Relaxed structures: P-3m1 Er2O2Se(0001) on P63/mmc WSe2(0001)

7 cells of Er2O2Se(0001) on 9 of WSe2(0001), with [41-50] along [11-20]; the film is strained by −0.7% and −0.7% in the plane and +0.7% along its normal. The learned potential PET-MAD placed the film on the substrate, for up to three pairs of terminations. DFT then relaxed up to 6 Å on each side of the interface, with the rest of the substrate held and the rest of the film rigid, and the same atoms of each slab alone.

The interface (42 Er, 42 O, 93 Se and 36 W atoms), relaxed in r2SCAN+rVV10:
213
Lattice="9.8979 0 0 -4.949 8.5719 0 0 0 60.48" pbc="T T F"
Se 1.656 0.946 7.755
Se 4.955 0.946 7.755
Se 8.255 0.946 7.755
Se 0.006 3.803 7.755
Se 3.306 3.803 7.755
Se 6.605 3.803 7.755
Se -1.643 6.66 7.755
Se 1.656 6.66 7.755
Se 4.955 6.66 7.755
W 0.004 1.898 9.418
W 3.303 1.898 9.418
W 6.602 1.898 9.418
W -1.646 4.755 9.418
W 1.653 4.755 9.418
W 4.953 4.755 9.418
W -3.296 7.613 9.418
W 0.004 7.613 9.418
W 3.303 7.613 9.418
Se 1.654 0.945 11.079
Se 4.953 0.945 11.079
Se 8.252 0.945 11.079
Se 0.004 3.802 11.079
Se 3.303 3.802 11.079
Se 6.603 3.802 11.079
Se -1.646 6.66 11.079
Se 1.653 6.66 11.079
Se 4.953 6.66 11.079
Se 0 1.905 14.395
Se 3.299 1.905 14.395
Se 6.599 1.905 14.395
Se -1.65 4.762 14.395
Se 1.65 4.762 14.395
Se 4.949 4.762 14.395
Se -3.299 7.619 14.395
Se 0 7.619 14.395
Se 3.299 7.619 14.395
W 1.65 0.952 16.061
W 4.949 0.952 16.061
W 8.248 0.952 16.061
W 0 3.81 16.061
W 3.299 3.81 16.061
W 6.599 3.81 16.061
W -1.65 6.667 16.061
W 1.65 6.667 16.061
W 4.949 6.667 16.061
Se 0 1.905 17.727
Se 3.299 1.905 17.727
Se 6.599 1.905 17.727
Se -1.65 4.762 17.727
Se 1.65 4.762 17.727
Se 4.949 4.762 17.727
Se -3.299 7.619 17.727
Se 0 7.619 17.727
Se 3.299 7.619 17.727
Se 1.65 0.952 20.936
Se 4.949 0.952 20.936
Se 8.248 0.952 20.936
Se 0 3.81 20.936
Se 3.299 3.81 20.936
Se 6.599 3.81 20.936
Se -1.65 6.667 20.936
Se 1.65 6.667 20.936
Se 4.949 6.667 20.936
W 0 1.905 22.603
W 3.299 1.905 22.603
W 6.599 1.905 22.603
W -1.65 4.762 22.603
W 1.65 4.762 22.603
W 4.949 4.762 22.603
W -3.299 7.619 22.603
W 0 7.619 22.603
W 3.299 7.619 22.603
Se 1.65 0.952 24.269
Se 4.949 0.952 24.269
Se 8.248 0.952 24.269
Se 0 3.81 24.269
Se 3.299 3.81 24.269
Se 6.599 3.81 24.269
Se -1.65 6.667 24.269
Se 1.65 6.667 24.269
Se 4.949 6.667 24.269
Se -1.653 4.775 27.547
Se 4.935 4.79 27.545
Se -0.004 1.922 27.564
Se 3.289 1.931 27.562
Se 6.586 1.92 27.551
Se 1.638 4.785 27.559
Se -3.295 7.648 27.552
Se -0.002 7.641 27.554
Se 3.293 7.647 27.553
W 1.648 0.975 29.233
W 4.938 0.973 29.224
W 8.238 0.975 29.225
W -0.008 3.825 29.227
W 3.289 3.84 29.224
W 6.584 3.83 29.206
W -1.648 6.681 29.213
W 1.646 6.691 29.224
W 4.95 6.698 29.211
Se -0.012 1.918 30.9
Se 3.298 1.939 30.897
Se 6.579 1.929 30.883
Se -1.669 4.771 30.873
Se 1.636 4.793 30.895
Se 4.944 4.801 30.869
Se -3.286 7.631 30.881
Se -0.003 7.635 30.89
Se 3.3 7.644 30.889
O 4.26 0.559 33.901
O 7.795 1.795 33.907
O 1.434 3.017 33.891
O 4.972 4.228 33.924
O -1.395 5.479 33.918
O 2.136 6.69 33.904
O -4.245 7.912 33.91
Er 0.013 1.388 34.446
Er 6.378 0.157 34.468
Er 3.549 2.599 34.455
Er 7.09 3.831 34.489
Er 0.73 5.059 34.458
Er 4.253 6.282 34.481
Er -2.108 7.508 34.472
Se 2.134 0.977 36.427
Se 5.671 2.196 36.433
Se -0.686 3.423 36.43
Se 2.841 4.644 36.43
Se 6.378 5.875 36.436
Se 0.016 7.098 36.432
Se 3.551 8.324 36.431
Er 4.258 0.566 38.393
Er 7.793 1.791 38.393
Er 1.43 3.015 38.393
Er 4.964 4.24 38.393
Er -1.397 5.465 38.393
Er 2.137 6.69 38.392
Er -4.226 7.915 38.393
O 6.379 0.158 38.958
O 0.016 1.383 38.958
O 3.551 2.607 38.958
O 7.086 3.832 38.958
O 0.723 5.056 38.958
O 4.258 6.281 38.958
O -2.105 7.506 38.958
O 4.257 0.566 40.644
O 7.792 1.791 40.644
O 1.429 3.015 40.644
O 4.964 4.24 40.644
O -1.399 5.465 40.644
O 2.136 6.689 40.644
O -4.227 7.914 40.644
Er 6.378 0.158 41.209
Er 0.015 1.383 41.209
Er 3.55 2.607 41.209
Er 7.085 3.832 41.209
Er 0.722 5.057 41.209
Er 4.257 6.281 41.209
Er -2.106 7.506 41.209
Se 2.137 0.975 43.178
Se 5.672 2.199 43.178
Se -0.691 3.424 43.178
Se 2.844 4.648 43.178
Se 6.379 5.873 43.178
Se 0.016 7.097 43.178
Se 3.551 8.322 43.178
Er 4.258 0.567 45.148
Er 7.793 1.791 45.148
Er 1.43 3.016 45.148
Er 4.965 4.24 45.148
Er -1.398 5.465 45.148
Er 2.137 6.689 45.148
Er -4.226 7.914 45.148
O 6.379 0.158 45.713
O 0.016 1.383 45.713
O 3.551 2.607 45.713
O 7.086 3.832 45.713
O 0.723 5.056 45.713
O 4.258 6.281 45.713
O -2.105 7.506 45.713
O 4.257 0.566 47.399
O 7.792 1.791 47.399
O 1.429 3.015 47.399
O 4.964 4.24 47.399
O -1.399 5.465 47.399
O 2.136 6.689 47.399
O -4.227 7.914 47.399
Er 6.378 0.155 47.999
Er 0.015 1.379 47.999
Er 3.55 2.604 47.999
Er 7.085 3.829 47.999
Er 0.722 5.053 47.999
Er 4.257 6.278 47.999
Er -2.106 7.502 47.999
Se 2.136 0.975 50.008
Se 5.671 2.2 50.008
Se -0.692 3.424 50.008
Se 2.843 4.649 50.008
Se 6.378 5.873 50.008
Se 0.015 7.098 50.008
Se 3.55 8.322 50.008
Er 4.259 0.565 52.019
Er 7.794 1.79 52.019
Er 1.431 3.014 52.019
Er 4.966 4.239 52.019
Er -1.397 5.463 52.019
Er 2.138 6.688 52.019
Er -4.225 7.912 52.019
O 6.38 0.158 52.615
O 0.017 1.383 52.615
O 3.552 2.607 52.615
O 7.087 3.832 52.615
O 0.724 5.056 52.615
O 4.259 6.281 52.615
O -2.104 7.505 52.615

The strained slab of P-3m1 Er2O2Se(0001) alone (42 Er, 42 O and 21 Se atoms), relaxed in r2SCAN+rVV10:
105
Lattice="9.8979 0 0 -4.949 8.5719 0 0 0 32" pbc="T T F"
O 4.257 0.568 6.707
O 7.792 1.792 6.707
O 1.429 3.017 6.707
O 4.964 4.241 6.707
O -1.399 5.466 6.707
O 2.136 6.691 6.707
O -4.227 7.915 6.707
Er 6.378 0.16 7.285
Er 0.015 1.384 7.285
Er 3.55 2.609 7.285
Er 7.085 3.833 7.285
Er 0.722 5.058 7.285
Er 4.257 6.282 7.285
Er -2.106 7.507 7.285
Se 2.136 0.976 9.248
Se 5.671 2.2 9.248
Se -0.692 3.425 9.248
Se 2.843 4.65 9.248
Se 6.378 5.874 9.248
Se 0.015 7.099 9.248
Se 3.55 8.323 9.248
Er 4.257 0.568 11.215
Er 7.792 1.792 11.215
Er 1.429 3.017 11.215
Er 4.964 4.242 11.215
Er -1.399 5.466 11.215
Er 2.136 6.691 11.215
Er -4.227 7.915 11.215
O 6.378 0.16 11.779
O 0.015 1.384 11.779
O 3.55 2.609 11.779
O 7.085 3.833 11.779
O 0.722 5.058 11.779
O 4.257 6.282 11.779
O -2.106 7.507 11.779
O 4.256 0.568 13.465
O 7.791 1.792 13.465
O 1.428 3.017 13.465
O 4.963 4.242 13.465
O -1.4 5.466 13.465
O 2.135 6.691 13.465
O -4.228 7.915 13.465
Er 6.378 0.16 14.031
Er 0.015 1.384 14.031
Er 3.55 2.609 14.031
Er 7.085 3.833 14.031
Er 0.722 5.058 14.031
Er 4.257 6.283 14.031
Er -2.106 7.507 14.031
Se 2.136 0.976 16
Se 5.671 2.201 16
Se -0.691 3.425 16
Se 2.844 4.65 16
Se 6.378 5.874 16
Se 0.015 7.099 16
Se 3.551 8.323 16
Er 4.257 0.568 17.97
Er 7.792 1.792 17.97
Er 1.429 3.017 17.97
Er 4.964 4.242 17.97
Er -1.399 5.466 17.97
Er 2.136 6.691 17.97
Er -4.227 7.915 17.97
O 6.378 0.16 18.535
O 0.015 1.384 18.535
O 3.55 2.609 18.535
O 7.085 3.833 18.535
O 0.722 5.058 18.535
O 4.257 6.282 18.535
O -2.106 7.507 18.535
O 4.256 0.568 20.221
O 7.791 1.792 20.221
O 1.428 3.017 20.221
O 4.963 4.242 20.221
O -1.4 5.466 20.221
O 2.135 6.691 20.221
O -4.228 7.915 20.221
Er 6.377 0.156 20.82
Er 0.014 1.381 20.82
Er 3.549 2.605 20.82
Er 7.084 3.83 20.82
Er 0.721 5.054 20.82
Er 4.256 6.279 20.82
Er -2.107 7.504 20.82
Se 2.135 0.977 22.83
Se 5.67 2.201 22.83
Se -0.693 3.426 22.83
Se 2.842 4.65 22.83
Se 6.377 5.875 22.83
Se 0.014 7.099 22.83
Se 3.549 8.324 22.83
Er 4.258 0.566 24.841
Er 7.793 1.791 24.841
Er 1.43 3.015 24.841
Er 4.965 4.24 24.841
Er -1.398 5.465 24.841
Er 2.137 6.689 24.841
Er -4.226 7.914 24.841
O 6.379 0.159 25.437
O 0.016 1.384 25.437
O 3.551 2.608 25.437
O 7.086 3.833 25.437
O 0.723 5.058 25.437
O 4.258 6.282 25.437
O -2.105 7.507 25.437
